Relaxed point defects in CdSnO3 (R-3)

Each is one defect in a periodic cell, named by the atoms that it adds and removes. Nearby atoms may have rearranged, and its site needn't be the most stable one. Unless it was free, the lattice is the bulk crystal's, which may come from another functional.

One interstitial O atom (Cd12O37Sn12, charge -2), relaxed in r2SCAN:
61
Lattice="2.7379 7.9036 -5.007 8.2137 1.5807 5.007 8.2137 -1.5807 -5.007" pbc="T T T"
O 9.171 6.575 -8.605
Sn 10.949 6.293 -7.598
O 7.032 6.456 -6.39
O 10.261 4.833 -6.272
O 12.608 6.457 -6.301
O 9.736 1.798 -6.193
Cd 13.763 4.735 -5.386
Cd 8.214 4.795 -5.394
Cd 5.436 6.3 -4.568
Cd 8.243 1.55 -4.454
Cd 16.478 6.333 -4.474
Cd 11.123 6.365 -4.29
O 11.642 1.402 -3.736
O 6.187 1.483 -3.658
O 12.106 4.442 -3.736
O 9.316 -0.237 -3.64
O 9.166 3.404 -3.618
O 14.578 3.43 -3.556
O 3.407 6.193 -3.577
O 14.462 6.222 -3.582
O 9.035 6.259 -3.563
O 6.449 8.071 -3.631
O 6.757 4.803 -3.524
O 3.393 3.057 -3.177
Sn 5.429 3.284 -3.008
Sn 10.983 3.092 -2.756
Sn 13.67 7.958 -2.826
Sn 16.365 3.234 -2.628
Sn 8.25 7.908 -2.647
Sn 10.961 -0.057 -2.361
Sn 5.476 0.029 -2.286
Sn 2.713 4.718 -2.193
Sn 8.291 4.756 -2.217
O 12.365 6.549 -2.165
Sn 13.571 4.848 -2.07
O 10.242 1.632 -1.447
O 12.547 3.182 -1.399
O 7.096 3.313 -1.408
O 4.621 4.566 -1.45
O 7.251 -0.275 -1.302
O 12.73 -0.255 -1.337
O 4.881 1.682 -1.318
O 15.752 1.689 -1.307
O 10.089 4.468 -1.331
O 15.475 4.565 -1.311
O 9.886 8.116 -1.326
O 7.629 6.444 -1.243
Cd 2.798 1.631 -0.624
Cd 8.161 1.611 -0.572
Cd 13.715 1.558 -0.479
Cd 11.028 6.321 -0.388
O 13.185 5.531 -0.036
Cd 10.883 3.133 0.418
Cd 5.516 3.216 0.38
O 9.209 0.544 1.129
O 12.106 1.466 1.314
O 6.555 1.471 1.384
O 8.839 3.182 1.371
O 9.339 6.195 1.422
Sn 8.218 1.638 2.652
O 10.028 1.361 3.607

One interstitial O atom (Cd12O37Sn12, charge -1, atomic moments summing to 0.9 μB), loosely relaxed in r2SCAN:
61
Lattice="2.7379 7.9036 -5.007 8.2137 1.5807 5.007 8.2137 -1.5807 -5.007" pbc="T T T"
O 9.173 6.58 -8.63
Sn 10.943 6.303 -7.613
O 7.049 6.469 -6.393
O 9.829 1.728 -6.276
O 10.237 4.83 -6.292
O 12.589 6.462 -6.295
Cd 13.74 4.734 -5.448
Cd 8.154 4.753 -5.431
Cd 8.226 1.559 -4.497
Cd 5.484 6.35 -4.485
Cd 16.483 6.319 -4.481
Cd 11.042 6.325 -4.353
O 12.104 4.415 -3.775
O 11.624 1.419 -3.667
O 9.316 -0.194 -3.611
O 6.184 1.5 -3.608
O 9.144 3.394 -3.611
O 14.636 3.44 -3.609
O 3.434 6.214 -3.566
O 8.932 6.231 -3.604
O 14.454 6.236 -3.594
O 6.436 8.121 -3.611
O 3.622 3.323 -3.491
O 6.631 4.643 -3.499
Sn 13.65 7.945 -2.78
Sn 10.965 3.122 -2.717
Sn 5.478 3.174 -2.654
Sn 16.421 3.194 -2.65
Sn 8.236 7.906 -2.638
Sn 5.473 0 -2.295
Sn 10.95 -0.025 -2.291
Sn 13.637 4.8 -2.253
Sn 2.738 4.729 -2.221
Sn 8.26 4.742 -2.238
O 12.262 6.508 -2.239
O 10.263 1.669 -1.377
O 12.574 3.264 -1.378
O 7.244 -0.274 -1.299
O 12.737 -0.25 -1.316
O 4.817 1.663 -1.305
O 15.746 1.673 -1.326
O 7.106 3.324 -1.281
O 4.554 4.494 -1.298
O 10.058 4.481 -1.328
O 15.507 4.488 -1.332
O 7.585 6.429 -1.276
O 9.865 8.089 -1.322
Cd 2.752 1.566 -0.483
Cd 8.19 1.59 -0.531
Cd 13.702 1.582 -0.472
O 13.396 5.958 -0.528
Cd 11.027 6.325 -0.388
Cd 5.479 3.202 0.543
Cd 10.925 3.168 0.467
O 9.184 0.483 1.156
O 12.084 1.463 1.334
O 6.557 1.449 1.385
O 8.89 3.136 1.382
O 9.361 6.179 1.402
Sn 8.217 1.604 2.668
O 10.01 1.322 3.639

Sn in place of one O atom (Cd12O35Sn13, charge -1, atomic moments summing to 0.7 μB), loosely relaxed in r2SCAN:
60
Lattice="2.7379 7.9036 -5.007 8.2137 1.5807 5.007 8.2137 -1.5807 -5.007" pbc="T T T"
O 9.165 6.61 -8.704
Sn 10.928 6.353 -7.71
O 10.056 4.8 -6.461
O 9.792 1.743 -6.376
O 7.09 6.53 -6.311
Sn 12.977 6.291 -5.771
Cd 8.071 4.711 -5.555
Cd 16.46 6.369 -4.572
Cd 8.229 1.581 -4.508
Cd 10.692 6.339 -4.457
Cd 5.451 6.438 -4.446
O 9.358 -0.128 -3.755
O 6.544 8.269 -3.791
O 6.152 1.519 -3.669
O 11.603 1.637 -3.738
O 3.606 3.395 -3.704
O 9.129 3.447 -3.69
O 3.36 6.197 -3.711
O 8.73 6.229 -3.74
O 6.504 4.628 -3.622
O 11.947 8.149 -3.618
O 14.546 3.223 -3.512
O 12.011 4.694 -3.522
O 14.531 6.229 -3.469
Sn 16.409 3.126 -2.678
Sn 5.39 3.154 -2.733
Sn 10.929 3.261 -2.678
Sn 8.251 7.933 -2.715
Sn 13.709 7.897 -2.624
Sn 11.07 0.177 -2.435
Sn 8.203 4.74 -2.373
Sn 2.646 4.759 -2.36
Sn 5.451 0.002 -2.337
Sn 13.657 4.749 -2.276
O 13.005 -0.027 -1.559
O 7.209 -0.156 -1.382
O 4.752 1.665 -1.394
O 10.227 1.827 -1.403
O 4.362 4.31 -1.36
O 9.957 4.553 -1.365
O 7.726 6.442 -1.35
O 9.899 8.034 -1.396
O 15.803 1.64 -1.343
O 12.548 3.34 -1.297
O 7.017 3.413 -1.317
O 15.425 4.408 -1.307
O 13.039 6.43 -1.273
Cd 2.699 1.624 -0.568
Cd 8.227 1.601 -0.524
Cd 13.761 1.686 -0.476
Cd 5.879 5.596 -0.48
Cd 10.957 6.312 -0.501
Cd 5.416 2.91 0.525
Cd 10.933 3.129 0.464
O 6.707 1.34 1.259
O 12.054 1.41 1.349
O 8.898 3.058 1.336
O 9.234 6.137 1.312
Sn 8.253 1.57 2.687
O 10.02 1.331 3.694
